Relaxed structures from a DFT study of Si on Ga's site at the threading screw (c-type) dislocation in GaN (P63mc)

They can include metastable forms and reference structures, such as a clean host or a free molecule. Learned potentials proposed many of the starting structures, and made any amorphous part.

The defect in the dipole's cell (Ga335N336Si, charge +1), relaxed in r2SCAN:
672
Lattice="17.5781 -19.2567 2.5678 20.6375 19.2567 -2.5087 0 0 10.3674" pbc="T T T"
N 15.379 13.297 -1.407
N 16.967 10.531 -1.346
N 23.313 10.563 -1.302
N 24.892 13.333 -1.294
N 20.139 10.551 -1.246
N 18.543 13.312 -1.2
N 21.718 13.325 -1.167
N 20.109 16.085 -0.959
N 23.286 16.096 -0.998
Ga 13.75 8.692 -0.923
Ga 26.511 8.746 -0.875
Ga 15.346 11.446 -0.811
Ga 15.344 5.945 -0.661
Ga 24.913 5.993 -0.657
Ga 16.941 8.699 -0.688
Ga 23.325 8.731 -0.66
Ga 24.92 11.485 -0.73
Ga 20.133 8.717 -0.597
Ga 18.534 11.457 -0.626
Ga 21.728 11.472 -0.599
Ga 16.93 14.205 -0.587
Ga 18.54 5.961 -0.507
Ga 21.729 5.979 -0.502
Ga 20.123 14.213 -0.47
Ga 23.317 14.226 -0.515
N 4.244 3.239 -0.258
Ga 16.953 3.21 -0.325
Ga 20.14 3.223 -0.269
Ga 23.311 3.243 -0.324
Ga 18.51 16.955 -0.258
Ga 21.699 16.966 -0.235
Ga 12.197 0.461 0.017
Ga 15.386 0.465 -0.008
Ga 18.57 0.468 0.01
Ga 21.739 0.48 0.027
Ga 24.882 0.507 0.018
N 32.795 3.234 -0.029
N 7.493 3.228 0.053
N 9.261 0.387 0.231
Ga 2.629 2.287 0.223
Ga 5.825 2.286 0.346
Ga 23.382 -2.269 0.394
Ga 34.45 2.252 0.366
N 28.245 -3.174 0.486
Ga 13.826 -2.282 0.481
N 9.052 5.946 0.497
N 31.219 5.975 0.493
Ga 26.559 -2.247 0.632
N 10.62 8.7 0.69
N 29.653 8.74 0.748
Ga 24.979 -5.025 0.787
N 8.946 -3.143 0.773
Ga 31.257 2.575 0.822
N 10.739 3.21 0.803
N 29.508 3.28 0.767
N 7.428 -5.921 0.919
Ga 12.244 -5.019 0.907
Ga 10.633 -2.241 0.935
Ga 9.05 2.383 0.867
Ga 7.393 5.029 0.867
Ga 32.892 5.076 0.853
N 12.222 5.94 0.967
N 28.037 6.001 0.956
N 13.793 8.692 1.032
Ga 10.652 -7.763 1.144
Ga 26.567 -7.791 1.078
N 31.373 -3.168 1.116
Ga 8.986 7.774 1.145
N 26.475 8.747 1.079
N 15.391 11.436 1.142
Ga 28.149 -5.011 1.186
N 24.894 11.504 1.225
N 5.809 -3.161 1.31
N 15.373 5.916 1.296
N 24.898 5.961 1.298
N 16.965 8.684 1.266
N 23.311 8.724 1.294
N 18.552 11.464 1.328
Ga 29.739 -7.799 1.438
Ga 9.062 -4.979 1.362
N 13.801 3.133 1.435
N 26.48 3.182 1.38
Ga 10.583 5.02 1.386
Ga 29.681 5.125 1.386
N 18.553 5.931 1.448
N 20.138 8.706 1.356
N 21.723 11.482 1.354
N 16.973 14.225 1.366
N 23.304 14.256 1.44
Ga 7.476 -7.762 1.502
N 34.511 -3.169 1.5
Ga 29.732 -2.218 1.518
N 21.729 5.948 1.452
Ga 12.164 7.781 1.531
N 20.134 14.238 1.483
N 16.974 3.163 1.632
N 23.329 3.185 1.633
Ga 28.101 7.842 1.568
Ga 13.757 10.529 1.638
Ga 31.325 -5.044 1.663
N 7.158 -0.37 1.657
N 28.26 0.372 1.717
N 20.154 3.178 1.687
Ga 26.516 10.584 1.723
N 18.542 16.994 1.695
N 21.707 17.003 1.719
Ga 5.873 -5.026 1.782
N 1.012 -0.408 1.843
N 4.157 -0.389 1.798
N 32.848 -0.363 1.804
Ga 15.347 7.777 1.835
Ga 15.37 13.248 1.825
Ga 7.394 -2.25 1.884
N 36.049 -0.408 1.906
N 15.416 0.393 1.948
Ga 28.081 2.288 1.917
Ga 13.752 5.023 1.865
Ga 26.514 5.068 1.852
Ga 24.923 7.82 1.862
Ga 16.951 10.522 1.884
Ga 23.33 10.565 1.929
Ga 24.924 13.327 1.934
N 29.569 -0.261 2.014
N 12.251 0.287 1.973
N 18.593 0.417 1.966
N 21.781 0.425 1.985
N 24.987 0.417 1.983
Ga 18.543 7.788 1.996
Ga 21.734 7.807 2.007
Ga 20.138 10.547 1.984
Ga 18.541 13.285 2.029
Ga 32.893 -2.29 2.116
Ga 12.23 2.217 2.05
Ga 16.949 5.038 2.097
Ga 23.33 5.063 2.101
Ga 21.73 13.304 2.063
N 18.603 -16.024 2.241
Ga 4.245 -2.277 2.181
N 2.616 2.351 2.179
Ga 20.143 5.05 2.169
Ga 23.317 16.061 2.229
N 15.382 -16.031 2.296
N 17.02 -2.337 2.28
N 20.213 -2.326 2.267
Ga 8.803 0.342 2.304
Ga 15.381 2.286 2.317
Ga 24.923 2.315 2.315
N 34.438 2.344 2.324
N 5.802 2.38 2.296
Ga 20.124 16.041 2.268
N 13.838 -2.362 2.432
N 23.417 -2.322 2.353
Ga 18.563 2.298 2.402
Ga 21.746 2.308 2.41
N 16.998 -13.29 2.495
N 20.21 -13.286 2.503
N 18.616 -5.071 2.485
N 21.815 -5.063 2.536
N 13.795 -13.28 2.641
N 18.608 -10.549 2.601
N 17.012 -7.812 2.628
N 20.214 -7.808 2.615
N 15.42 -5.08 2.583
N 26.649 -2.336 2.611
Ga 2.595 0.462 2.58
Ga 5.713 0.474 2.577
Ga 31.36 0.576 2.614
N 23.424 -13.291 2.685
N 15.405 -10.549 2.679
N 21.815 -10.547 2.679
N 25.013 -5.051 2.743
Ga 17.007 -0.454 2.702
Ga 20.185 -0.447 2.71
Ga 23.373 -0.435 2.747
Ga 34.463 0.438 2.666
Ga 37.646 0.451 2.654
N 31.245 2.482 2.712
Ga 17.011 -16.977 2.79
N 13.813 -7.813 2.794
N 23.415 -7.802 2.754
Ga 13.846 -0.459 2.751
Ga 26.579 -0.433 2.784
N 8.964 2.268 2.823
N 7.422 5.058 2.82
N 32.856 5.104 2.801
N 25.017 -10.554 2.912
N 12.2 -10.533 2.912
N 12.233 -5.089 2.859
N 10.678 -2.421 2.895
N 26.603 -7.801 3.034
Ga 18.618 -3.202 2.98
Ga 21.804 -3.192 3.021
Ga 4.202 3.212 2.968
Ga 15.421 -14.227 3.116
Ga 18.607 -14.222 3.051
Ga 21.793 -14.222 3.14
N 10.61 -7.766 3.101
N 28.202 -5.064 3.145
Ga 15.445 -3.209 3.067
Ga 10.716 -0.534 3.103
N 9.032 7.764 3.102
Ga 17.018 -11.47 3.232
Ga 20.203 -11.467 3.234
Ga 17.03 -5.959 3.203
Ga 20.21 -5.953 3.182
Ga 25 -3.173 3.198
Ga 32.929 3.236 3.243
Ga 15.434 -8.714 3.339
Ga 18.615 -8.712 3.253
Ga 21.798 -8.709 3.32
Ga 23.391 -5.946 3.312
N 9.009 -4.988 3.322
Ga 7.377 3.178 3.265
N 10.628 4.968 3.348
N 29.632 5.076 3.321
Ga 13.835 -11.454 3.386
Ga 23.385 -11.471 3.397
N 29.786 -7.804 3.395
Ga 13.855 -5.969 3.383
Ga 12.303 -3.237 3.362
Ga 24.975 -8.716 3.535
N 7.431 -7.748 3.459
N 29.928 -2.486 3.456
N 12.206 7.748 3.489
N 28.066 7.814 3.522
Ga 12.241 -8.694 3.572
Ga 26.557 -5.958 3.605
N 31.416 -5.093 3.613
N 13.792 10.523 3.594
Ga 10.653 -11.441 3.692
Ga 10.656 -5.925 3.726
N 5.841 -4.977 3.74
Ga 28.193 -3.239 3.709
Ga 8.98 5.921 3.721
Ga 31.305 5.973 3.724
N 26.485 10.574 3.678
N 7.426 -2.17 3.842
N 13.799 4.982 3.822
N 26.471 5.047 3.804
N 15.379 7.759 3.79
N 24.897 7.805 3.816
N 16.969 10.529 3.837
N 15.383 13.292 3.777
Ga 9.063 -8.679 3.907
Ga 28.15 -8.721 3.864
N 27.98 2.263 3.851
Ga 29.621 3.263 3.935
N 18.556 7.776 3.949
Ga 10.573 8.692 3.917
N 20.139 10.551 3.938
N 23.312 10.564 3.883
N 24.892 13.334 3.89
Ga 29.75 -5.978 4.023
Ga 9.079 -3.16 3.977
N 12.244 2.174 3.995
Ga 10.567 3.135 3.996
N 21.727 7.794 3.96
Ga 29.704 8.737 3.976
N 18.544 13.312 3.983
N 21.718 13.325 4.017
Ga 7.476 -5.92 4.146
N 32.982 -2.262 4.067
N 4.249 -2.231 4.136
Ga 29.74 -0.7 4.07
N 16.971 5.009 4.052
N 20.145 5.025 4.122
N 23.311 5.039 4.054
Ga 12.155 5.926 4.194
Ga 28.098 6.003 4.197
N 20.107 16.085 4.224
N 23.285 16.096 4.186
N 15.387 2.245 4.271
N 24.886 2.287 4.265
Ga 13.751 8.691 4.261
Ga 26.514 8.745 4.31
Ga 31.394 -3.316 4.367
N 18.565 2.263 4.356
N 21.736 2.275 4.363
Ga 15.348 11.443 4.374
Ga 5.893 -3.171 4.535
N 2.636 0.501 4.533
N 5.844 0.535 4.51
Ga 15.345 5.945 4.523
Ga 24.919 5.992 4.528
Ga 16.942 8.697 4.496
Ga 23.326 8.731 4.524
Ga 24.92 11.485 4.454
N 31.322 0.419 4.566
N 34.475 0.473 4.631
N 37.66 0.489 4.61
Ga 26.51 3.258 4.608
Ga 20.134 8.716 4.587
Ga 18.535 11.457 4.558
Ga 21.728 11.472 4.585
Ga 16.932 14.204 4.594
N 17.002 -16.918 4.746
Ga 34.52 -3.233 4.72
N 13.779 -0.508 4.707
N 16.983 -0.491 4.657
N 20.169 -0.482 4.665
N 23.332 -0.476 4.7
Ga 13.745 3.196 4.658
Ga 18.542 5.96 4.677
Ga 21.732 5.979 4.682
Ga 20.124 14.212 4.714
Ga 23.317 14.226 4.669
N 26.432 -0.468 4.75
N 18.606 -3.226 4.935
Ga 7.504 -0.401 4.896
N 4.247 3.239 4.925
Ga 16.955 3.21 4.859
Ga 20.145 3.223 4.915
Ga 23.326 3.245 4.861
Ga 18.51 16.952 4.929
Ga 21.698 16.965 4.949
N 18.602 -14.175 5.005
N 15.396 -3.23 5.023
N 21.814 -3.221 4.977
Ga 32.875 -0.518 5.046
Ga 4.253 -0.448 5.032
Ga 28.052 0.498 4.951
N 15.403 -14.178 5.071
N 21.8 -14.167 5.093
N 20.216 -5.963 5.137
Ga 1.05 -0.462 5.071
Ga 36.077 -0.481 5.128
N 10.464 -0.405 5.084
N 17.006 -11.441 5.185
N 20.209 -11.438 5.187
N 18.612 -8.703 5.207
N 17.009 -5.965 5.157
N 25.027 -3.216 5.158
Ga 12.198 0.461 5.201
Ga 15.387 0.466 5.176
Ga 18.573 0.469 5.194
Ga 21.746 0.481 5.211
Ga 24.894 0.514 5.2
N 7.494 3.227 5.237
N 32.85 3.225 5.169
N 13.807 -11.432 5.34
N 15.407 -8.7 5.293
N 21.817 -8.705 5.274
N 13.798 -5.959 5.339
N 23.424 -5.964 5.269
N 12.168 -3.203 5.326
N 23.411 -11.45 5.351
N 9.262 0.387 5.415
Ga 2.634 2.287 5.407
Ga 15.425 -16.059 5.515
Ga 18.603 -16.05 5.469
N 12.2 -8.693 5.528
N 25.018 -8.719 5.491
Ga 17.011 -2.284 5.509
Ga 20.199 -2.28 5.495
Ga 5.827 2.285 5.53
N 10.61 -11.448 5.647
N 26.624 -5.958 5.564
Ga 23.388 -2.266 5.578
Ga 34.482 2.258 5.556
Ga 17.016 -13.3 5.724
Ga 20.196 -13.296 5.732
N 10.591 -5.929 5.686
Ga 18.614 -5.034 5.715
N 28.265 -3.165 5.672
Ga 13.827 -2.281 5.664
Ga 31.318 2.168 5.725
N 9.052 5.945 5.68
N 31.244 5.975 5.678
Ga 18.61 -10.543 5.831
N 28.199 -8.732 5.821
Ga 20.207 -7.788 5.845
Ga 15.429 -5.035 5.814
Ga 21.801 -5.031 5.765
Ga 26.57 -2.245 5.812
Ga 13.848 -13.284 5.881
Ga 23.378 -13.304 5.911
Ga 15.431 -10.538 5.912
Ga 21.795 -10.544 5.908
N 9.02 -8.69 5.863
Ga 17.022 -7.787 5.859
N 29.656 3.211 5.868
N 10.62 8.697 5.874
N 29.662 8.735 5.932
Ga 13.837 -7.783 6.025
Ga 23.392 -7.789 5.983
N 29.794 -5.96 5.98
Ga 24.982 -5.023 5.971
N 8.945 -3.141 5.957
N 10.74 3.21 5.987
Ga 32.882 5.017 6.03
Ga 24.98 -10.558 6.139
Ga 12.245 -10.53 6.141
N 7.428 -5.919 6.103
Ga 12.245 -5.017 6.091
Ga 10.633 -2.24 6.119
Ga 9.05 2.383 6.051
Ga 7.393 5.028 6.05
N 28.084 5.965 6.149
N 12.223 5.939 6.151
N 13.794 8.69 6.216
Ga 10.652 -7.759 6.328
Ga 26.568 -7.79 6.261
N 31.395 -3.184 6.301
Ga 8.985 7.772 6.328
N 26.489 8.733 6.264
N 15.392 11.431 6.327
Ga 28.154 -5.012 6.368
N 24.898 11.499 6.409
Ga 9.062 -4.977 6.546
N 5.809 -3.16 6.494
Ga 29.737 5.02 6.511
N 15.375 5.915 6.48
N 24.917 5.949 6.483
N 16.967 8.681 6.45
N 20.142 8.702 6.54
N 23.318 8.719 6.478
N 18.555 11.458 6.511
N 21.726 11.479 6.538
N 16.98 14.21 6.546
Ga 29.74 -7.801 6.622
N 13.803 3.133 6.619
N 26.546 3.162 6.563
Ga 10.583 5.019 6.57
N 18.557 5.929 6.632
N 21.738 5.944 6.636
N 23.306 14.254 6.624
Ga 7.476 -7.76 6.686
N 34.512 -3.166 6.677
Ga 29.761 -2.239 6.702
Ga 12.164 7.779 6.715
Ga 28.119 7.815 6.741
N 20.136 14.236 6.668
N 7.158 -0.369 6.841
N 16.977 3.162 6.816
N 23.352 3.178 6.817
Ga 13.757 10.526 6.822
Ga 31.33 -5.055 6.851
N 28.382 0.384 6.915
N 20.163 3.176 6.871
Ga 26.522 10.574 6.904
N 18.542 16.991 6.882
N 21.708 17.003 6.903
Ga 5.873 -5.025 6.966
N 1.007 -0.409 7.027
N 4.155 -0.389 6.982
Ga 28.211 2.307 7.047
Ga 13.752 5.023 7.048
Ga 26.541 5.052 7.024
Ga 15.348 7.776 7.018
Ga 24.933 7.812 7.043
Ga 15.372 13.244 7.009
Ga 7.394 -2.249 7.068
N 32.755 -0.363 7.052
N 36.032 -0.414 7.089
N 15.418 0.392 7.132
N 18.597 0.416 7.149
Ga 16.952 10.519 7.068
Ga 23.333 10.561 7.112
Ga 24.926 13.323 7.118
N 29.723 -0.249 7.212
N 12.251 0.287 7.157
N 21.79 0.423 7.168
N 25.009 0.41 7.164
Ga 12.231 2.216 7.234
Ga 18.546 7.786 7.18
Ga 21.739 7.803 7.19
Ga 20.141 10.543 7.168
Ga 18.546 13.278 7.213
Ga 21.732 13.302 7.246
Ga 32.895 -2.315 7.314
Ga 16.951 5.038 7.281
Ga 23.342 5.057 7.283
N 18.611 -16.023 7.424
Ga 4.244 -2.277 7.365
N 2.617 2.351 7.362
Ga 20.147 5.048 7.353
Ga 23.318 16.06 7.413
N 15.406 -16.03 7.471
N 17.02 -2.337 7.463
N 20.214 -2.326 7.45
N 23.418 -2.322 7.536
Ga 8.803 0.342 7.489
Ga 15.383 2.285 7.5
Ga 24.96 2.31 7.486
N 34.469 2.336 7.512
N 5.803 2.38 7.479
Ga 20.126 16.04 7.452
N 13.839 -2.362 7.616
N 31.4 2.149 7.65
Ga 18.567 2.298 7.585
Ga 21.758 2.307 7.592
N 17.001 -13.289 7.678
N 20.211 -13.285 7.687
N 18.616 -5.071 7.669
N 21.814 -5.063 7.72
N 13.794 -13.288 7.837
N 18.608 -10.549 7.785
N 17.012 -7.812 7.812
N 20.214 -7.807 7.798
N 15.421 -5.079 7.767
N 26.649 -2.347 7.788
Ga 2.592 0.462 7.763
Ga 5.712 0.475 7.761
Si 31.369 0.48 7.833
Ga 37.639 0.45 7.837
N 23.424 -13.293 7.869
N 15.404 -10.551 7.865
N 21.815 -10.548 7.863
N 23.414 -7.803 7.937
N 25.01 -5.054 7.926
Ga 13.847 -0.46 7.935
Ga 17.009 -0.454 7.885
Ga 20.189 -0.446 7.893
Ga 23.382 -0.435 7.931
Ga 34.456 0.444 7.854
Ga 17.022 -16.977 7.973
N 13.814 -7.813 7.978
N 12.233 -5.089 8.043
Ga 26.594 -0.444 7.967
N 8.964 2.268 8.007
N 32.828 5.034 7.99
N 7.421 5.058 8.004
N 25.015 -10.557 8.095
N 12.203 -10.533 8.097
N 10.679 -2.422 8.079
Ga 18.609 -14.222 8.235
N 26.599 -7.811 8.216
Ga 18.618 -3.202 8.164
Ga 21.804 -3.192 8.204
Ga 4.202 3.212 8.152
Ga 15.423 -14.229 8.3
Ga 21.793 -14.222 8.324
N 10.611 -7.767 8.285
N 28.191 -5.091 8.323
Ga 15.445 -3.209 8.25
Ga 10.716 -0.534 8.287
N 9.032 7.763 8.286
Ga 17.018 -11.471 8.415
Ga 20.202 -11.467 8.418
Ga 18.615 -8.713 8.437
Ga 17.029 -5.96 8.387
Ga 20.209 -5.953 8.366
Ga 24.996 -3.175 8.381
Ga 32.863 3.14 8.354
Ga 7.377 3.178 8.449
Ga 15.432 -8.717 8.524
Ga 21.797 -8.71 8.504
Ga 23.389 -5.947 8.496
N 9.01 -4.989 8.506
Ga 12.303 -3.237 8.546
N 10.628 4.968 8.531
N 29.628 5.024 8.489
Ga 13.832 -11.465 8.57
Ga 23.384 -11.472 8.581
N 7.434 -7.751 8.643
N 29.785 -7.81 8.578
Ga 13.855 -5.97 8.567
N 29.889 -2.548 8.621
Ga 24.972 -8.721 8.719
N 12.205 7.748 8.673
N 28.066 7.811 8.699
Ga 12.242 -8.696 8.755
Ga 26.549 -5.971 8.79
N 31.414 -5.105 8.799
N 13.791 10.524 8.778
Ga 10.658 -11.455 8.875
Ga 10.656 -5.926 8.91
N 5.843 -4.978 8.924
Ga 28.165 -3.272 8.89
Ga 8.98 5.921 8.905
Ga 31.296 5.941 8.899
N 26.486 10.573 8.859
Ga 28.149 -8.724 9.047
N 7.426 -2.17 9.026
N 27.921 2.222 9.026
N 13.798 4.982 9.006
N 26.464 5.035 8.985
N 15.379 7.76 8.974
N 24.898 7.803 8.998
Ga 9.066 -8.684 9.09
N 18.555 7.777 9.133
N 21.727 7.794 9.143
Ga 10.573 8.693 9.101
Ga 29.746 -5.984 9.207
Ga 9.079 -3.16 9.161
N 12.243 2.174 9.179
Ga 10.566 3.135 9.179
N 16.969 5.009 9.235
N 23.307 5.037 9.237
Ga 29.705 8.731 9.158
Ga 7.477 -5.923 9.33
N 32.997 -2.31 9.251
N 4.25 -2.231 9.32
Ga 29.716 -0.771 9.262
Ga 29.404 3.327 9.258
N 20.143 5.025 9.305
N 24.859 2.273 9.439
Ga 12.155 5.927 9.378
Ga 28.076 6.015 9.372
Ga 31.383 -3.325 9.55
N 31.339 0.23 9.53
N 15.385 2.245 9.454
N 18.561 2.263 9.539
N 21.726 2.272 9.545
Ga 5.893 -3.172 9.719
N 2.635 0.501 9.716
N 5.843 0.535 9.694
N 16.981 -0.492 9.84
N 20.164 -0.484 9.848
N 34.476 0.479 9.802
N 37.658 0.49 9.792
Ga 13.744 3.196 9.841
Ga 26.456 3.251 9.796
N 17.008 -16.92 9.93
Ga 34.53 -3.254 9.91
N 13.778 -0.509 9.891
N 23.322 -0.481 9.883
N 26.407 -0.485 9.92
N 18.603 -3.228 10.119
Ga 7.503 -0.401 10.08
Ga 28.031 0.474 10.126
N 18.601 -14.176 10.19
N 15.395 -3.232 10.207
N 21.809 -3.224 10.161
Ga 32.891 -0.542 10.205
Ga 4.252 -0.448 10.215
N 15.402 -14.186 10.256
N 21.799 -14.168 10.277
N 17.007 -5.968 10.341
N 20.214 -5.965 10.32
N 25.02 -3.22 10.342
Ga 1.048 -0.461 10.254
Ga 36.075 -0.479 10.313
N 10.463 -0.405 10.267
N 17.004 -11.444 10.369
N 20.207 -11.439 10.371
N 18.61 -8.704 10.39
N 13.797 -11.456 10.525
N 23.41 -11.451 10.535
N 15.403 -8.709 10.478
N 21.816 -8.706 10.458
N 13.796 -5.963 10.523
N 23.421 -5.966 10.452
N 12.167 -3.204 10.51
Ga 15.429 -16.063 10.705
Ga 18.604 -16.052 10.653
N 12.198 -8.704 10.712
N 25.016 -8.721 10.676
N 26.62 -5.961 10.749
Ga 17.009 -2.285 10.692
Ga 20.196 -2.281 10.678
N 10.605 -11.474 10.834
Ga 17.012 -13.302 10.907
Ga 20.194 -13.296 10.916
N 10.591 -5.932 10.869
Ga 18.612 -5.036 10.899
Ga 21.799 -5.032 10.949
Ga 13.826 -13.318 11.049
Ga 18.608 -10.545 11.015
N 9.021 -8.696 11.047
N 28.198 -8.732 11.005
Ga 17.019 -7.792 11.042
Ga 20.205 -7.789 11.028
Ga 15.427 -5.037 10.998
Ga 23.377 -13.304 11.095
Ga 15.422 -10.55 11.093
Ga 21.794 -10.545 11.092
Ga 13.834 -7.789 11.208
Ga 23.391 -7.79 11.166
N 29.79 -5.958 11.165
Ga 24.979 -10.558 11.323
Ga 12.24 -10.543 11.323
